Relaxed surfaces of MgZnTe2 (P-4m2)

Miller indices refer to the conventional cell with roughly a = 4.5 Å, c = 6.4 Å. A slab's termination, or an adsorbate's site, needn't be the most stable one. Unless it was free, the lattice is the bulk crystal's, which may come from another functional.

A (100) slab (6 Mg, 12 Te and 6 Zn atoms), relaxed in r2SCAN+rVV10 with the first 8 atoms held:
24
Lattice="4.4091 0 0 0 6.3188 0 0 0 38.5702" pbc="T T F"
Mg 0 0 15.978
Te 2.205 1.675 15.978
Zn 2.205 3.159 18.183
Te 0 4.643 18.183
Mg 0 0 20.387
Te 2.205 1.675 20.387
Zn 2.205 3.159 22.592
Te 0 4.643 22.592
Te 2.205 1.875 6.984
Mg 0 0.471 7.661
Zn 2.205 3.14 9.277
Te 0 4.657 9.37
Te 2.205 1.691 11.543
Mg 0 0 11.598
Zn 2.205 3.148 13.763
Te 0 4.635 13.784
Te 2.205 1.651 24.769
Mg 0 6.29 24.826
Zn 2.205 3.136 26.947
Te 0 4.632 27.051
Te 2.205 1.598 29.126
Mg 0 6.238 29.358
Zn 2.205 3.556 30.829
Te 0 4.668 31.642

A (112) slab (10 Mg, 20 Te and 10 Zn atoms), relaxed in r2SCAN+rVV10 with the first 10 atoms held:
40
Lattice="6.2354 0 0 0 8.8774 0 0 0 34.4267" pbc="T T F"
Te 1.559 0.215 13.952
Te 4.677 2.328 16.037
Zn 0 0.177 16.104
Mg 0 4.616 16.104
Te 4.677 6.903 16.171
Te 1.559 0.138 18.256
Mg 3.118 2.426 18.323
Zn 3.118 6.864 18.323
Te 1.559 4.713 18.39
Te 4.677 6.826 20.475
Te 4.648 2.207 6.967
Te 4.435 6.824 7.078
Mg 5.803 4.556 7.712
Zn 5.764 0.037 7.798
Mg 3.151 2.298 9.291
Te 1.567 0.013 9.408
Zn 3.15 6.735 9.365
Te 1.585 4.588 9.542
Te 4.678 6.704 11.571
Mg 6.226 0.13 11.689
Te 4.641 2.407 11.681
Zn 0 4.541 11.69
Te 1.564 4.514 13.828
Zn 3.127 2.362 13.867
Mg 3.125 6.806 13.868
Mg 0.007 0.235 20.559
Te 4.681 2.527 20.599
Zn 0.01 4.679 20.56
Zn 3.118 2.501 22.737
Te 1.523 4.634 22.746
Mg 3.109 6.911 22.737
Te 1.56 0.337 22.855
Te 4.703 2.453 24.885
Te 4.685 7.028 25.019
Zn 0.032 0.306 25.062
Mg 0.033 4.743 25.136
Zn 2.646 7.004 26.628
Mg 2.685 2.485 26.714
Te 1.317 0.217 27.349
Te 1.531 4.834 27.46
